Relaxed surfaces of ZnO (Cmcm)

Miller indices refer to the conventional cell with roughly a = 3.2 Å, b = 11.9 Å, c = 4.4 Å. A slab's termination, or an adsorbate's site, needn't be the most stable one. Unless it was free, the lattice is the bulk crystal's, which may come from another functional.

A (130) slab (40 O and 40 Zn atoms), relaxed in r2SCAN with the first 24 atoms held:
80
Lattice="7.7624 0 0 0 8.6173 0 0 0 25.0879" pbc="T T F"
O 6.649 1.077 10.642
Zn 6.65 3.231 10.642
O 6.649 5.386 10.642
Zn 6.65 7.54 10.642
Zn 3.203 1.077 11.954
O 3.204 3.231 11.954
Zn 3.203 5.386 11.954
O 3.204 7.54 11.954
O 1.197 1.077 12.395
Zn 1.226 3.231 12.417
O 1.197 5.386 12.395
Zn 1.226 7.54 12.417
Zn 6.736 1.077 12.671
O 6.765 3.231 12.693
Zn 6.736 5.386 12.671
O 6.765 7.54 12.693
O 4.758 1.077 13.134
Zn 4.759 3.231 13.134
O 4.758 5.386 13.134
Zn 4.759 7.54 13.134
Zn 1.313 1.077 14.446
O 1.313 3.231 14.446
Zn 1.313 5.386 14.446
O 1.313 7.54 14.446
O 6.847 3.486 6.945
Zn 6.833 5.42 7.031
O 6.807 7.406 6.99
Zn 6.794 0.843 7.178
O 4.952 1.117 7.493
Zn 4.985 3.222 7.546
O 4.755 5.386 7.523
Zn 4.843 7.479 7.551
O 2.796 3.126 7.746
O 2.836 7.708 7.729
Zn 2.809 1.1 7.754
Zn 2.822 5.257 7.771
Zn 0.744 3.211 7.931
O 0.73 1.073 7.955
O 0.906 5.43 7.981
Zn 0.845 7.494 7.967
Zn 5.029 1.076 9.563
O 5.039 3.228 9.561
Zn 5.038 5.378 9.559
O 5.043 7.553 9.559
O 3.004 1.082 9.933
Zn 3.023 3.217 9.918
O 3.016 5.388 9.936
Zn 3.029 7.545 9.914
Zn 0.832 1.076 10.093
O 0.849 3.228 10.077
Zn 0.842 5.379 10.085
O 0.859 7.549 10.101
O 7.113 1.073 15.011
Zn 7.121 3.225 15.003
O 7.103 5.395 14.987
Zn 7.129 7.539 14.992
Zn 4.94 1.063 15.169
O 4.946 3.233 15.152
Zn 4.934 5.39 15.173
O 4.959 7.545 15.155
O 2.923 1.073 15.526
Zn 2.925 3.223 15.529
O 2.919 5.398 15.529
Zn 2.934 7.539 15.524
O 7.057 3.275 17.106
Zn 7.118 5.339 17.121
O 7.233 7.536 17.132
Zn 7.219 1.057 17.157
O 5.166 0.972 17.342
Zn 5.141 3.103 17.316
Zn 5.153 7.563 17.333
O 5.126 5.554 17.358
Zn 2.978 1.068 17.541
Zn 3.12 5.325 17.537
O 3.207 3.232 17.565
O 3.01 7.579 17.594
Zn 1.168 7.307 17.909
O 1.116 1.331 18.143
Zn 1.13 3.265 18.056
O 1.155 5.252 18.097

A (150) slab (24 O and 24 Zn atoms), relaxed in r2SCAN with the first 24 atoms held:
48
Lattice="4.3086 0 0 0 9.9695 0 0 0 25.3214" pbc="T T F"
Zn 1.077 5.513 10.516
O 3.231 5.512 10.516
Zn 3.231 7.543 10.562
O 1.077 7.565 10.591
O 1.077 1.848 10.925
Zn 3.231 1.848 10.925
Zn 1.077 9.787 10.879
O 3.231 9.765 10.85
Zn 1.077 3.059 12.456
O 3.231 3.059 12.456
O 1.077 5.112 12.531
Zn 3.231 5.089 12.502
Zn 1.077 7.334 12.819
O 3.231 7.311 12.791
O 1.077 9.364 12.865
Zn 3.231 9.364 12.865
Zn 1.077 0.606 14.397
O 3.231 0.605 14.396
Zn 3.231 2.636 14.443
O 1.077 2.658 14.471
O 3.231 4.858 14.731
Zn 1.077 4.88 14.759
O 1.077 6.911 14.806
Zn 3.231 6.91 14.805
O 1.077 7.011 6.92
O 3.231 4.974 7.082
Zn 3.231 6.894 7.075
Zn 1.077 5.11 7.207
Zn 1.077 8.159 8.499
O 3.231 8.156 8.539
O 1.077 0.163 8.706
Zn 3.231 0.158 8.735
O 3.231 2.181 8.925
O 1.077 4.209 8.95
Zn 3.231 4.225 8.922
Zn 1.077 2.183 8.966
O 1.077 0.272 16.396
Zn 3.231 0.27 16.356
Zn 1.077 8.198 16.399
O 3.231 8.214 16.372
Zn 1.077 2.296 16.587
O 3.231 2.291 16.616
O 1.077 4.267 16.782
Zn 3.231 4.264 16.822
Zn 3.231 7.313 18.114
Zn 1.077 5.529 18.246
O 1.077 7.449 18.24
O 3.231 5.412 18.401
